Relaxed structures from a DFT study of F on Se's site beside a vacancy of Se across the layer in free-standing monolayer 2H-WSe2

They can include metastable forms and reference structures, such as a clean host or a free molecule. Learned potentials proposed many of the starting structures, and made any amorphous part.

A slab (FSe70W36, charge -1, net moment 2 μB), relaxed in HSE06:
107
Lattice="19.7233 0 0 -9.8616 17.0809 0 0 0 19" pbc="T T F"
Se 6.52 1.899 7.835
Se 9.861 1.9 7.831
Se 13.202 1.91 7.844
Se 4.887 4.715 7.834
Se 8.2 4.732 7.823
Se 11.512 4.737 7.828
Se 3.258 7.546 7.83
Se -3.272 7.563 7.84
Se -0.003 7.55 7.849
Se 6.556 7.574 7.818
Se 9.856 7.582 7.815
Se 13.157 7.581 7.823
Se -4.924 10.431 7.819
Se -1.637 10.425 7.829
Se 1.646 10.426 7.827
Se 4.929 10.432 7.818
Se 8.214 10.436 7.808
Se 11.508 10.434 7.808
Se -6.573 13.291 7.807
Se -3.284 13.287 7.82
Se 0.009 13.288 7.824
Se 3.306 13.298 7.822
Se 6.595 13.312 7.813
Se 9.864 13.296 7.805
Se -4.948 16.146 7.825
Se -1.645 16.139 7.827
Se 1.667 16.145 7.83
Se -8.217 16.167 7.773
Se 4.989 16.173 7.842
Se 8.296 16.219 7.82
Se 3.116 1.904 7.87
Se 16.605 1.958 7.907
Se 1.552 4.592 7.895
Se -1.606 4.66 7.887
Se 14.817 4.733 7.851
W 0.117 0.099 9.441
W 6.559 -0.001 9.487
W 9.868 0.001 9.485
W 13.179 0.01 9.494
W 16.508 0.037 9.509
W 1.371 2.669 9.539
W 4.865 2.836 9.505
W 8.194 2.838 9.485
W 11.519 2.843 9.489
W 14.841 2.855 9.524
W -3.279 5.682 9.523
W -0.022 5.669 9.541
W 3.257 5.65 9.501
W 6.551 5.677 9.482
W 9.853 5.686 9.479
W 13.153 5.69 9.493
W -4.926 8.535 9.484
W -1.638 8.53 9.499
W 1.637 8.525 9.493
W 4.913 8.524 9.477
W 8.209 8.535 9.47
W 11.503 8.537 9.473
W -6.574 11.39 9.469
W -3.284 11.386 9.48
W 0.005 11.386 9.484
W 3.294 11.39 9.477
W 6.58 11.399 9.469
W 9.863 11.388 9.463
W -8.218 14.246 9.461
W -4.936 14.238 9.476
W -1.64 14.236 9.481
W 1.657 14.24 9.482
W 4.957 14.252 9.479
W 8.247 14.268 9.468
W -6.611 17.069 9.49
W -1.468 2.856 9.619
Se 6.537 1.894 11.148
Se 9.857 1.899 11.141
F -0.084 2.273 11.11
Se 8.203 4.738 11.139
Se 11.499 4.743 11.145
Se 3.276 7.566 11.148
Se 6.564 7.584 11.133
Se 9.854 7.59 11.131
Se 13.144 7.596 11.142
Se -4.935 10.443 11.136
Se -1.641 10.443 11.146
Se 1.653 10.439 11.141
Se 4.938 10.436 11.129
Se 8.218 10.44 11.125
Se 11.502 10.441 11.127
Se -6.584 13.292 11.13
Se -3.29 13.288 11.137
Se 0.009 13.29 11.14
Se 3.309 13.293 11.136
Se 6.606 13.308 11.13
Se 9.867 13.292 11.12
Se -4.947 16.13 11.145
Se -1.645 16.134 11.142
Se 1.66 16.137 11.144
Se 4.978 16.148 11.146
Se 8.318 16.205 11.135
Se 3.161 1.888 11.153
Se 13.171 1.901 11.158
Se 16.509 1.911 11.194
Se 1.614 4.653 11.16
Se 4.906 4.729 11.153
Se 14.788 4.748 11.171
Se -1.656 4.754 11.227
Se -3.291 7.599 11.161
Se 0.003 7.593 11.174
Se -8.253 16.156 11.151

A slab (FSe70W36, charge -1), relaxed in HSE06:
107
Lattice="19.7233 0 0 -9.8616 17.0809 0 0 0 19" pbc="T T F"
Se 3.118 1.873 7.842
Se 6.519 1.892 7.805
Se 9.859 1.902 7.803
Se 13.197 1.911 7.809
Se 1.542 4.636 7.821
Se -1.61 4.696 7.803
Se 4.869 4.711 7.81
Se 8.192 4.735 7.797
Se 11.506 4.743 7.801
Se 14.811 4.742 7.817
Se -3.278 7.573 7.817
Se -0.008 7.572 7.819
Se 3.256 7.555 7.807
Se 6.552 7.579 7.797
Se 9.852 7.589 7.798
Se 13.151 7.591 7.803
Se -4.93 10.44 7.809
Se -1.641 10.435 7.811
Se 1.647 10.436 7.807
Se 4.933 10.441 7.804
Se 8.215 10.445 7.803
Se 11.503 10.444 7.803
Se -6.587 13.304 7.819
Se -3.29 13.29 7.81
Se 0.01 13.292 7.806
Se 3.313 13.304 7.806
Se 6.612 13.328 7.811
Se 9.865 13.307 7.821
Se -4.952 16.137 7.816
Se -1.646 16.138 7.806
Se 1.67 16.147 7.805
Se -8.244 16.18 7.799
Se 4.998 16.172 7.818
Se 16.594 1.965 7.87
Se 8.365 16.252 7.885
W 6.561 -0.001 9.468
W 9.871 0.004 9.459
W 13.185 0.015 9.466
W 0.184 0.144 9.534
W 16.505 0.05 9.486
W 1.354 2.729 9.451
W 4.861 2.822 9.473
W 8.19 2.838 9.456
W 11.518 2.846 9.459
W -1.449 2.914 9.525
W 14.833 2.864 9.485
W -3.271 5.678 9.486
W -0.043 5.68 9.497
W 3.229 5.652 9.472
W 6.54 5.677 9.455
W 9.848 5.687 9.454
W 13.15 5.696 9.465
W -4.929 8.537 9.466
W -1.641 8.538 9.475
W 1.635 8.533 9.469
W 4.911 8.527 9.457
W 8.203 8.535 9.455
W 11.5 8.54 9.459
W -6.577 11.391 9.467
W -3.284 11.39 9.468
W 0.006 11.392 9.466
W 3.294 11.396 9.461
W 6.58 11.407 9.462
W 9.863 11.391 9.467
W -4.93 14.241 9.475
W -1.639 14.238 9.465
W 1.66 14.246 9.462
W -8.225 14.258 9.489
W 4.962 14.261 9.467
W 8.253 14.269 9.489
W -6.612 17.033 9.497
F -0.042 1.893 10.866
Se 3.157 1.9 11.112
Se 6.533 1.898 11.122
Se 9.856 1.904 11.112
Se 13.173 1.908 11.127
Se 16.527 1.939 11.137
Se 1.587 4.65 11.128
Se 4.887 4.721 11.116
Se 8.193 4.737 11.111
Se 11.497 4.744 11.116
Se 14.79 4.751 11.136
Se -3.289 7.59 11.133
Se -0.001 7.593 11.144
Se 3.268 7.563 11.123
Se 6.554 7.578 11.113
Se 9.848 7.586 11.113
Se 13.143 7.593 11.123
Se -4.931 10.438 11.124
Se -1.639 10.443 11.128
Se 1.652 10.442 11.123
Se 4.933 10.437 11.114
Se 8.211 10.435 11.118
Se 11.502 10.435 11.124
Se -6.576 13.285 11.132
Se -3.281 13.288 11.129
Se 0.013 13.295 11.122
Se 3.308 13.301 11.119
Se 6.596 13.309 11.131
Se 9.864 13.284 11.139
Se -4.929 16.132 11.146
Se -1.638 16.14 11.121
Se 1.665 16.146 11.118
Se 4.98 16.163 11.127
Se 8.308 16.208 11.131
Se -1.646 4.739 11.192
Se -8.214 16.126 11.203

A slab (FSe70W36, charge -2, net moment 1 μB), relaxed in r2SCAN+rVV10:
107
Lattice="19.7951 0 0 -9.8975 17.143 0 0 0 19" pbc="T T F"
Se 6.548 1.902 7.827
Se 9.897 1.907 7.83
Se 13.248 1.916 7.846
Se 4.892 4.728 7.836
Se 8.221 4.748 7.824
Se 11.546 4.754 7.828
Se -3.284 7.591 7.84
Se 3.262 7.575 7.823
Se 6.57 7.603 7.819
Se 9.885 7.611 7.815
Se 13.199 7.61 7.822
Se -4.942 10.467 7.815
Se -1.639 10.457 7.827
Se 1.652 10.463 7.826
Se 4.945 10.474 7.818
Se 8.237 10.479 7.808
Se 11.545 10.475 7.805
Se -6.595 13.337 7.796
Se -3.288 13.329 7.813
Se 0.016 13.334 7.821
Se 3.321 13.351 7.822
Se 6.621 13.374 7.81
Se 9.896 13.35 7.802
Se -8.249 16.214 7.761
Se -4.947 16.192 7.803
Se -1.641 16.195 7.821
Se 1.68 16.205 7.831
Se 5.013 16.24 7.845
Se 8.346 16.321 7.841
Se 3.153 1.903 7.858
Se 16.661 1.975 7.915
Se 1.537 4.575 7.912
Se -1.624 4.671 7.89
Se 14.861 4.753 7.851
Se -0.006 7.566 7.852
W 0.209 0.179 9.433
W 9.908 -0.001 9.487
W 13.23 0.01 9.501
W 16.56 0.057 9.522
W 1.367 2.527 9.528
W 4.893 2.834 9.504
W 8.22 2.842 9.486
W 11.558 2.853 9.493
W 14.884 2.873 9.532
W 3.251 5.676 9.494
W 6.564 5.697 9.483
W 9.882 5.706 9.481
W 13.192 5.713 9.495
W 16.491 5.706 9.529
W -4.946 8.567 9.485
W -1.643 8.56 9.503
W 1.641 8.555 9.496
W 4.921 8.559 9.479
W 8.231 8.569 9.472
W 11.54 8.571 9.473
W -6.598 11.435 9.467
W -3.293 11.424 9.478
W 0.006 11.427 9.485
W 3.304 11.435 9.48
W 9.895 11.435 9.463
W 6.6 11.452 9.471
W -8.242 14.292 9.458
W -4.946 14.285 9.468
W -1.641 14.284 9.479
W 1.666 14.293 9.485
W 4.978 14.312 9.483
W 8.279 14.333 9.464
W -6.615 17.102 9.471
W -3.307 17.136 9.482
W -1.478 2.869 9.637
W -0.052 5.685 9.552
Se 9.889 1.905 11.146
Se 1.607 4.626 11.14
Se 4.905 4.74 11.149
Se 8.222 4.753 11.142
Se 6.578 7.612 11.137
Se 9.883 7.62 11.134
Se 13.186 7.628 11.146
Se -4.954 10.482 11.137
Se 1.658 10.477 11.146
Se 4.954 10.478 11.134
Se 8.243 10.484 11.128
Se 11.541 10.485 11.129
Se -6.603 13.342 11.131
Se -3.299 13.334 11.136
Se 0.011 13.337 11.144
Se 3.323 13.344 11.142
Se 9.902 13.35 11.119
Se 6.636 13.37 11.136
Se -4.955 16.179 11.141
Se -1.647 16.188 11.143
Se 8.394 16.303 11.111
Se 3.179 1.857 11.168
Se 6.56 1.891 11.154
Se 13.212 1.91 11.168
Se 16.557 1.931 11.206
F -0.194 2.312 11.193
Se -1.681 4.78 11.239
Se 11.532 4.762 11.151
Se 14.83 4.772 11.183
Se -3.307 7.63 11.167
Se 0.002 7.616 11.183
Se 3.279 7.588 11.156
Se -1.646 10.479 11.151
Se -8.265 16.221 11.155
Se 1.668 16.195 11.152
Se 5 16.21 11.159

A slab (FSe70W36, charge -2, net moment 1 μB), relaxed in r2SCAN+rVV10:
107
Lattice="19.7951 0 0 -9.8975 17.143 0 0 0 19" pbc="T T F"
Se 3.277 1.894 7.763
Se 6.597 1.9 7.797
Se 9.909 1.903 7.815
Se 13.23 1.907 7.839
Se 1.585 4.611 7.842
Se 4.934 4.755 7.803
Se 8.248 4.764 7.806
Se 11.556 4.765 7.822
Se -0.01 7.539 7.847
Se -3.283 7.569 7.847
Se 3.275 7.579 7.811
Se 6.591 7.627 7.809
Se 9.899 7.634 7.816
Se 13.204 7.624 7.829
Se -1.646 10.442 7.832
Se 1.647 10.448 7.824
Se -4.949 10.475 7.831
Se 4.949 10.48 7.819
Se 8.248 10.507 7.819
Se 11.546 10.505 7.824
Se -3.297 13.323 7.822
Se 0.009 13.319 7.822
Se 3.313 13.338 7.826
Se -6.62 13.378 7.827
Se 6.619 13.387 7.822
Se 9.9 13.398 7.835
Se -4.947 16.187 7.803
Se -1.639 16.183 7.813
Se 1.673 16.192 7.827
Se 16.589 1.929 7.89
Se -1.627 4.586 7.914
Se 14.862 4.754 7.852
Se 4.993 16.223 7.851
Se -8.318 16.315 7.858
Se 8.357 16.382 7.911
W 1.595 2.584 9.433
W 3.327 0.032 9.47
W 13.211 0 9.503
W 0.149 0.408 9.528
W 4.946 2.848 9.458
W 8.243 2.853 9.467
W 11.553 2.857 9.485
W 14.852 2.867 9.528
W -0.017 5.63 9.524
W 3.274 5.663 9.465
W 6.591 5.713 9.464
W 9.894 5.72 9.474
W 13.196 5.719 9.496
W 16.501 5.675 9.532
W -1.641 8.538 9.503
W 1.642 8.534 9.485
W -4.94 8.564 9.494
W 4.93 8.558 9.472
W 8.242 8.587 9.473
W 11.547 8.589 9.482
W -3.292 11.419 9.488
W 0.003 11.411 9.486
W 3.298 11.421 9.481
W -6.598 11.459 9.487
W 6.596 11.459 9.479
W 9.896 11.466 9.483
W -8.255 14.343 9.503
W -4.946 14.295 9.482
W -1.643 14.278 9.48
W 1.655 14.281 9.485
W 4.961 14.302 9.495
W 8.26 14.347 9.493
W -3.296 17.141 9.468
W 0.008 17.14 9.478
W 16.498 0.059 9.551
W 18.225 2.706 9.636
Se 6.588 1.904 11.132
Se 9.89 1.906 11.137
Se 1.625 4.578 11.112
Se 4.937 4.749 11.12
Se 8.238 4.762 11.129
Se 11.535 4.767 11.146
Se 3.287 7.568 11.138
Se 6.59 7.619 11.129
Se 9.89 7.631 11.135
Se -4.952 10.483 11.148
Se 1.654 10.45 11.143
Se 4.951 10.471 11.135
Se 8.245 10.496 11.137
Se 11.542 10.502 11.143
Se -3.295 13.333 11.144
Se 0.004 13.323 11.145
Se 3.305 13.327 11.146
Se 9.895 13.381 11.148
Se -4.942 16.201 11.141
Se -1.648 16.19 11.136
Se 8.346 16.296 11.14
F -0.45 1.87 11.196
Se 3.263 1.902 11.154
Se 13.184 1.907 11.167
Se 16.467 1.923 11.237
Se -1.642 4.696 11.208
Se 14.829 4.771 11.183
Se -3.296 7.603 11.17
Se 0.009 7.565 11.162
Se 13.19 7.632 11.151
Se -1.643 10.459 11.154
Se -6.605 13.372 11.154
Se 6.617 13.367 11.155
Se 1.65 16.186 11.151
Se 4.955 16.191 11.182
Se -8.265 16.316 11.168

A slab (FSe70W36, charge -2, net moment 1 μB), relaxed in HSE06:
107
Lattice="19.7233 0 0 -9.8616 17.0809 0 0 0 19" pbc="T T F"
Se 6.523 1.896 7.83
Se 9.862 1.9 7.831
Se 13.201 1.911 7.848
Se 4.875 4.71 7.838
Se 8.192 4.732 7.824
Se 11.504 4.738 7.828
Se 3.25 7.546 7.827
Se -3.272 7.566 7.841
Se 6.548 7.575 7.82
Se 9.849 7.583 7.815
Se 13.151 7.584 7.821
Se -4.922 10.431 7.814
Se -1.631 10.421 7.828
Se 1.648 10.425 7.829
Se 4.929 10.436 7.82
Se 8.208 10.44 7.808
Se 11.505 10.437 7.804
Se -6.568 13.287 7.797
Se -3.273 13.281 7.813
Se 0.019 13.287 7.823
Se 3.312 13.303 7.825
Se 6.599 13.325 7.813
Se 9.861 13.3 7.803
Se -4.924 16.131 7.804
Se -1.633 16.137 7.823
Se 1.677 16.148 7.833
Se -8.21 16.152 7.76
Se 4.998 16.184 7.849
Se 8.316 16.26 7.845
Se 3.143 1.892 7.86
Se 16.604 1.972 7.921
Se 1.526 4.556 7.922
Se -1.618 4.661 7.894
Se 14.807 4.737 7.851
Se -0.006 7.541 7.855
W 0.214 0.162 9.434
W 9.874 0.001 9.485
W 13.184 0.012 9.5
W 16.502 0.058 9.523
W 1.374 2.52 9.537
W 4.874 2.825 9.503
W 8.192 2.834 9.484
W 11.516 2.845 9.49
W 14.829 2.866 9.53
W 3.242 5.652 9.494
W 6.542 5.677 9.481
W 9.846 5.686 9.478
W 13.143 5.695 9.491
W 16.428 5.689 9.526
W -4.929 8.539 9.481
W -1.636 8.533 9.502
W 1.636 8.525 9.495
W 4.906 8.527 9.477
W 8.203 8.537 9.469
W 11.499 8.541 9.469
W -6.572 11.392 9.463
W -3.279 11.384 9.475
W 0.008 11.387 9.483
W 3.295 11.394 9.478
W 6.579 11.408 9.469
W 9.861 11.392 9.46
W -8.21 14.239 9.455
W -4.924 14.232 9.465
W -1.632 14.233 9.477
W 1.662 14.242 9.483
W 4.962 14.261 9.482
W 8.253 14.279 9.463
W -6.584 17.036 9.47
W -3.292 17.073 9.48
W -1.478 2.875 9.646
W -0.055 5.673 9.556
Se 6.538 1.885 11.147
Se 9.855 1.899 11.141
Se 1.603 4.611 11.137
Se 4.89 4.724 11.145
Se 8.194 4.737 11.137
Se 11.491 4.746 11.144
Se 3.269 7.559 11.149
Se 6.557 7.584 11.131
Se 9.848 7.593 11.128
Se 13.138 7.602 11.138
Se -4.934 10.446 11.13
Se -1.639 10.444 11.145
Se 1.654 10.44 11.141
Se 4.938 10.44 11.129
Se 8.216 10.445 11.122
Se 11.501 10.446 11.122
Se -6.577 13.292 11.123
Se -3.284 13.285 11.13
Se 0.013 13.289 11.139
Se 3.314 13.297 11.136
Se 6.614 13.32 11.13
Se 9.869 13.299 11.113
Se -4.932 16.117 11.136
Se -1.639 16.13 11.138
Se 1.663 16.138 11.146
Se 8.366 16.239 11.107
Se 3.175 1.844 11.167
Se 13.164 1.906 11.162
Se 16.492 1.927 11.203
F -0.189 2.334 11.191
Se -1.682 4.779 11.24
Se 14.773 4.759 11.176
Se -3.297 7.607 11.16
Se 0.002 7.595 11.182
Se -8.227 16.154 11.151
Se 4.983 16.152 11.155

A slab (FSe70W36, net moment 1 μB), relaxed in HSE06:
107
Lattice="19.7233 0 0 -9.8616 17.0809 0 0 0 19" pbc="T T F"
Se 3.149 1.897 7.844
Se 6.531 1.899 7.82
Se 9.863 1.902 7.817
Se 13.194 1.908 7.824
Se 1.574 4.627 7.842
Se -1.603 4.665 7.834
Se 4.896 4.725 7.819
Se 8.206 4.74 7.812
Se 11.513 4.743 7.816
Se 14.815 4.736 7.83
Se -3.275 7.564 7.829
Se -0.002 7.557 7.832
Se 3.266 7.554 7.821
Se 6.564 7.584 7.812
Se 9.86 7.591 7.813
Se 13.155 7.589 7.818
Se -4.931 10.438 7.822
Se -1.642 10.429 7.824
Se 1.646 10.429 7.82
Se 4.935 10.438 7.818
Se 8.22 10.447 7.817
Se 11.506 10.446 7.818
Se -6.593 13.31 7.83
Se -3.295 13.291 7.823
Se 0.004 13.288 7.819
Se 3.306 13.297 7.819
Se 6.605 13.319 7.825
Se 9.865 13.31 7.831
Se -4.962 16.148 7.832
Se -1.651 16.139 7.82
Se 1.663 16.143 7.819
Se -8.267 16.207 7.834
Se 4.984 16.163 7.831
Se 16.577 1.941 7.867
Se 8.325 16.232 7.868
W 3.245 0.008 9.505
W 6.557 0.005 9.481
W 9.866 0.004 9.475
W 13.177 0.011 9.481
W 16.497 0.036 9.5
W 0.08 0.149 9.533
W 1.432 2.727 9.486
W -1.472 2.841 9.531
W 4.876 2.84 9.486
W 8.199 2.844 9.472
W 11.521 2.846 9.475
W 14.837 2.854 9.498
W 3.253 5.649 9.486
W -3.264 5.666 9.498
W -0.014 5.653 9.505
W 6.556 5.684 9.473
W 9.858 5.69 9.471
W 13.157 5.692 9.481
W -4.925 8.533 9.481
W -1.639 8.526 9.487
W 1.639 8.523 9.482
W 4.919 8.526 9.473
W 8.213 8.539 9.472
W 11.505 8.541 9.475
W -6.578 11.396 9.481
W -3.287 11.388 9.481
W 0.003 11.385 9.479
W 3.293 11.389 9.475
W 6.581 11.401 9.476
W 9.864 11.395 9.481
W -4.941 14.245 9.486
W -1.644 14.238 9.478
W 1.655 14.241 9.476
W -8.231 14.268 9.499
W 4.954 14.253 9.481
W 8.246 14.269 9.499
F -0.016 1.887 10.865
Se 3.184 1.915 11.142
Se 6.544 1.903 11.137
Se 9.86 1.903 11.13
Se 13.173 1.904 11.142
Se 1.607 4.647 11.144
Se 4.911 4.733 11.138
Se 8.208 4.741 11.13
Se 11.505 4.743 11.134
Se -3.283 7.58 11.146
Se 3.276 7.563 11.137
Se 6.566 7.584 11.131
Se 9.857 7.589 11.132
Se 13.149 7.591 11.139
Se -4.931 10.438 11.138
Se -1.641 10.436 11.14
Se 1.649 10.434 11.136
Se 4.934 10.435 11.13
Se 8.217 10.439 11.135
Se 11.505 10.439 11.139
Se -6.583 13.295 11.146
Se -3.288 13.289 11.14
Se 0.007 13.289 11.135
Se 3.301 13.293 11.134
Se 6.591 13.303 11.143
Se -1.644 16.14 11.135
Se 1.657 16.141 11.134
Se 4.967 16.153 11.141
Se 16.519 1.922 11.16
Se -1.629 4.703 11.186
Se 14.798 4.744 11.151
Se 0.002 7.576 11.151
Se 9.864 13.291 11.152
Se -4.943 16.142 11.15
Se -8.245 16.164 11.188
Se 8.279 16.192 11.161

A slab (FSe70W36, charge -1), relaxed in HSE06:
107
Lattice="19.7233 0 0 -9.8616 17.0809 0 0 0 19" pbc="T T F"
Se 3.17 1.86 7.816
Se 6.53 1.895 7.817
Se 9.862 1.903 7.815
Se 13.193 1.913 7.826
Se -1.625 4.666 7.836
Se 4.874 4.717 7.818
Se 8.195 4.739 7.806
Se 11.505 4.746 7.814
Se 14.804 4.745 7.833
Se -3.279 7.566 7.83
Se -0.01 7.553 7.829
Se 3.253 7.55 7.811
Se 6.552 7.583 7.805
Se 9.852 7.593 7.806
Se 13.149 7.593 7.814
Se -4.93 10.439 7.817
Se -1.641 10.427 7.819
Se 1.644 10.43 7.814
Se 4.931 10.441 7.809
Se 8.215 10.452 7.808
Se 11.502 10.45 7.809
Se -6.585 13.307 7.823
Se -3.287 13.287 7.818
Se 0.009 13.289 7.814
Se 3.308 13.303 7.813
Se 6.606 13.334 7.814
Se 9.863 13.321 7.824
Se -4.94 16.133 7.822
Se -1.641 16.137 7.816
Se 1.669 16.148 7.817
Se -8.227 16.194 7.797
Se 4.989 16.176 7.829
Se 16.573 1.966 7.875
Se 1.547 4.593 7.863
Se 8.35 16.273 7.889
W 6.567 -0.002 9.478
W 9.871 0.005 9.472
W 13.179 0.014 9.481
W 16.483 0.067 9.501
W 0.202 0.18 9.512
W 1.455 2.612 9.469
W 4.869 2.824 9.481
W 8.196 2.843 9.467
W 11.516 2.85 9.474
W 14.827 2.867 9.504
W -0.057 5.662 9.508
W 3.235 5.652 9.481
W 6.544 5.681 9.464
W 9.847 5.692 9.465
W 13.144 5.7 9.479
W 16.444 5.673 9.504
W -4.93 8.537 9.477
W -1.64 8.53 9.485
W 1.633 8.525 9.475
W 4.907 8.528 9.463
W 8.203 8.543 9.461
W 11.498 8.546 9.468
W -6.578 11.396 9.473
W -3.284 11.386 9.476
W 0.004 11.387 9.473
W 3.291 11.394 9.467
W 6.577 11.412 9.465
W 9.861 11.402 9.47
W -4.929 14.239 9.481
W -1.638 14.236 9.474
W 1.657 14.244 9.471
W -8.221 14.271 9.489
W 4.957 14.262 9.474
W 8.246 14.28 9.489
W -6.589 17.055 9.5
W -1.5 2.868 9.56
F -0.054 1.912 10.873
Se 6.542 1.9 11.131
Se 9.856 1.905 11.126
Se 13.165 1.909 11.143
Se 1.591 4.618 11.114
Se 4.891 4.728 11.125
Se 8.195 4.743 11.122
Se 11.492 4.749 11.13
Se -3.29 7.59 11.145
Se 3.266 7.562 11.131
Se 6.555 7.585 11.118
Se 9.846 7.594 11.121
Se 13.139 7.6 11.134
Se -4.933 10.441 11.132
Se -1.639 10.437 11.137
Se 1.65 10.436 11.128
Se 4.933 10.438 11.119
Se 8.211 10.445 11.121
Se 11.499 10.445 11.13
Se -6.579 13.292 11.137
Se -3.281 13.285 11.136
Se 0.012 13.289 11.13
Se 3.306 13.297 11.126
Se 6.595 13.315 11.135
Se 9.862 13.3 11.137
Se -1.636 16.137 11.132
Se 1.661 16.142 11.131
Se 4.972 16.159 11.141
Se 8.318 16.226 11.122
Se 3.2 1.888 11.152
Se 16.498 1.933 11.17
Se -1.65 4.733 11.203
Se 14.781 4.756 11.156
Se 0 7.578 11.151
Se -4.922 16.128 11.153
Se -8.219 16.15 11.196

A slab (FSe70W36, charge -2, net moment 1 μB), relaxed in HSE06:
107
Lattice="19.7233 0 0 -9.8616 17.0809 0 0 0 19" pbc="T T F"
Se 6.516 1.89 7.826
Se 9.858 1.899 7.82
Se 13.195 1.901 7.813
Se 16.596 1.923 7.845
Se -1.623 4.746 7.759
Se 4.871 4.714 7.837
Se 8.189 4.731 7.819
Se 11.501 4.737 7.809
Se 14.804 4.739 7.804
Se 3.259 7.55 7.829
Se -3.283 7.598 7.798
Se 0.002 7.6 7.805
Se 6.549 7.577 7.823
Se 9.847 7.587 7.815
Se 13.146 7.593 7.805
Se 1.653 10.447 7.823
Se 4.932 10.439 7.831
Se 8.211 10.443 7.828
Se 11.499 10.446 7.821
Se -4.934 10.451 7.815
Se -1.641 10.455 7.814
Se -6.589 13.312 7.841
Se -3.296 13.306 7.828
Se 0.01 13.302 7.823
Se 3.317 13.308 7.832
Se 6.612 13.326 7.847
Se -1.653 16.143 7.829
Se 1.672 16.146 7.825
Se 5.01 16.167 7.849
Se 3.065 1.89 7.92
Se 1.564 4.624 7.858
Se 9.862 13.303 7.851
Se -8.276 16.196 7.89
Se -4.976 16.153 7.854
Se 8.368 16.242 7.921
W -1.399 2.957 9.435
W 6.557 0.002 9.495
W 9.871 0.005 9.478
W 13.187 0.016 9.482
W 16.52 0.031 9.522
W 1.228 2.777 9.533
W 4.87 2.828 9.493
W 8.192 2.833 9.477
W 11.525 2.842 9.469
W 14.848 2.856 9.464
W -3.28 5.701 9.456
W -0.045 5.71 9.47
W 3.237 5.657 9.502
W 6.541 5.676 9.48
W 9.85 5.683 9.469
W 13.151 5.692 9.461
W -4.927 8.542 9.464
W -1.643 8.549 9.465
W 1.634 8.542 9.479
W 4.906 8.526 9.483
W 8.202 8.532 9.477
W 11.501 8.537 9.47
W -6.576 11.391 9.481
W -3.287 11.397 9.476
W 0.005 11.4 9.477
W 3.294 11.4 9.485
W 6.577 11.399 9.49
W 9.859 11.384 9.491
W -4.933 14.246 9.502
W -1.64 14.243 9.484
W 1.66 14.248 9.483
W 11.497 14.232 9.526
W 4.959 14.26 9.499
W 8.253 14.259 9.529
W 0.112 0.129 9.644
W -6.62 17.043 9.554
Se 3.151 1.929 11.135
Se 6.537 1.9 11.149
Se 9.866 1.905 11.129
Se 13.198 1.917 11.131
Se 16.601 1.973 11.108
Se 4.89 4.72 11.143
Se 8.201 4.735 11.13
Se 11.508 4.742 11.122
Se 14.807 4.746 11.114
Se -3.283 7.589 11.124
Se -0.013 7.6 11.137
Se 3.257 7.567 11.146
Se 6.554 7.576 11.136
Se 9.854 7.581 11.128
Se 13.152 7.586 11.122
Se -4.927 10.433 11.131
Se -1.642 10.443 11.13
Se 1.645 10.445 11.138
Se 4.928 10.433 11.14
Se 8.211 10.427 11.143
Se 11.507 10.426 11.139
Se -3.28 13.288 11.146
Se 0.01 13.296 11.139
Se 3.302 13.301 11.146
Se -1.637 16.142 11.141
Se 1.667 16.151 11.137
F 0.279 1.526 11.18
Se -1.63 4.73 11.152
Se 1.541 4.675 11.164
Se -6.567 13.27 11.16
Se 6.589 13.297 11.162
Se 9.863 13.264 11.175
Se -8.206 16.083 11.241
Se -4.926 16.133 11.182
Se 4.975 16.169 11.154
Se 8.272 16.169 11.201
